Relaxed structures: P-6m2 ZrTe(10-10) on P21/m ZrTe3(001)

3 cells of ZrTe(10-10) on 2 of ZrTe3(001), with [0001] along [010]; the film is strained by +4.2% and +2.5% in the plane and −2.9% along its normal. The learned potential PET-MAD placed the film on the substrate, for up to three pairs of terminations. DFT then relaxed up to 6 Å on each side of the interface, with the rest of the substrate held and the rest of the film rigid, and the same atoms of each slab alone.

The interface (36 Te and 20 Zr atoms), relaxed in r2SCAN+rVV10:
56
Lattice="3.9717 0 0 0 11.8319 0 0 0 44.8" pbc="T T F"
Te 0.996 0.997 7.154
Te 0.992 3.787 7.203
Te 0.996 6.913 7.154
Te 0.992 9.703 7.203
Zr 2.98 2.375 8.871
Zr 2.98 8.291 8.871
Te 2.979 5.337 10.016
Te 2.979 11.253 10.016
Te 0.993 2.366 11.074
Te 0.993 8.282 11.074
Zr 0.993 5.329 12.211
Zr 0.993 11.245 12.211
Te 2.979 0.789 13.95
Te 2.979 3.914 13.877
Te 2.979 6.705 13.95
Te 2.979 9.83 13.877
Te 0.993 2.373 17.252
Te 0.993 5.163 17.325
Te 0.993 8.288 17.252
Te 0.993 11.079 17.325
Zr 2.979 3.748 18.99
Zr 2.979 9.664 18.99
Te 2.979 0.786 20.113
Te 2.979 6.716 20.111
Te 0.993 3.745 21.177
Te 0.993 9.663 21.189
Zr 0.993 0.766 22.3
Zr 0.993 6.732 22.296
Te 2.979 5.314 23.947
Te 2.979 2.18 23.957
Te 2.979 8.086 24.081
Te 2.979 11.238 24.081
Te 0.994 1.762 27.316
Te 0.994 5.701 27.313
Te 0.994 9.648 27.296
Zr 2.979 7.68 28.439
Zr 2.979 11.615 28.44
Zr 2.979 3.732 28.466
Te 0.994 3.732 30.599
Te 0.994 7.679 30.584
Te 0.994 11.617 30.584
Zr 2.979 1.757 31.594
Zr 2.979 5.707 31.594
Zr 2.979 9.648 31.596
Te 0.99 1.761 33.744
Te 0.99 5.705 33.744
Te 0.99 9.649 33.744
Zr 2.982 3.731 34.739
Zr 2.982 7.675 34.739
Zr 2.982 11.619 34.739
Zr 0.955 1.763 36.639
Zr 0.955 5.707 36.639
Zr 0.955 9.651 36.639
Te 2.951 3.734 37.736
Te 2.951 7.678 37.736
Te 2.951 11.622 37.736

The strained slab of P-6m2 ZrTe(10-10) alone (12 Te and 12 Zr atoms), relaxed in r2SCAN+rVV10:
24
Lattice="3.9717 0 0 0 11.8319 0 0 0 24" pbc="T T F"
Te 0.995 1.763 6.776
Te 0.995 5.705 6.776
Te 0.995 9.65 6.775
Zr 2.98 7.677 7.95
Zr 2.98 11.622 7.949
Zr 2.98 3.734 7.951
Te 0.994 3.734 10.088
Te 0.994 7.678 10.088
Te 0.994 11.622 10.087
Zr 2.98 1.762 11.092
Zr 2.98 5.706 11.092
Zr 2.98 9.65 11.091
Te 0.99 1.763 13.246
Te 0.99 5.707 13.246
Te 0.99 9.651 13.246
Zr 2.983 3.733 14.241
Zr 2.983 7.677 14.241
Zr 2.983 11.621 14.241
Zr 0.956 1.765 16.141
Zr 0.956 5.709 16.141
Zr 0.956 9.653 16.141
Te 2.951 3.737 17.238
Te 2.951 7.681 17.238
Te 2.951 11.625 17.238
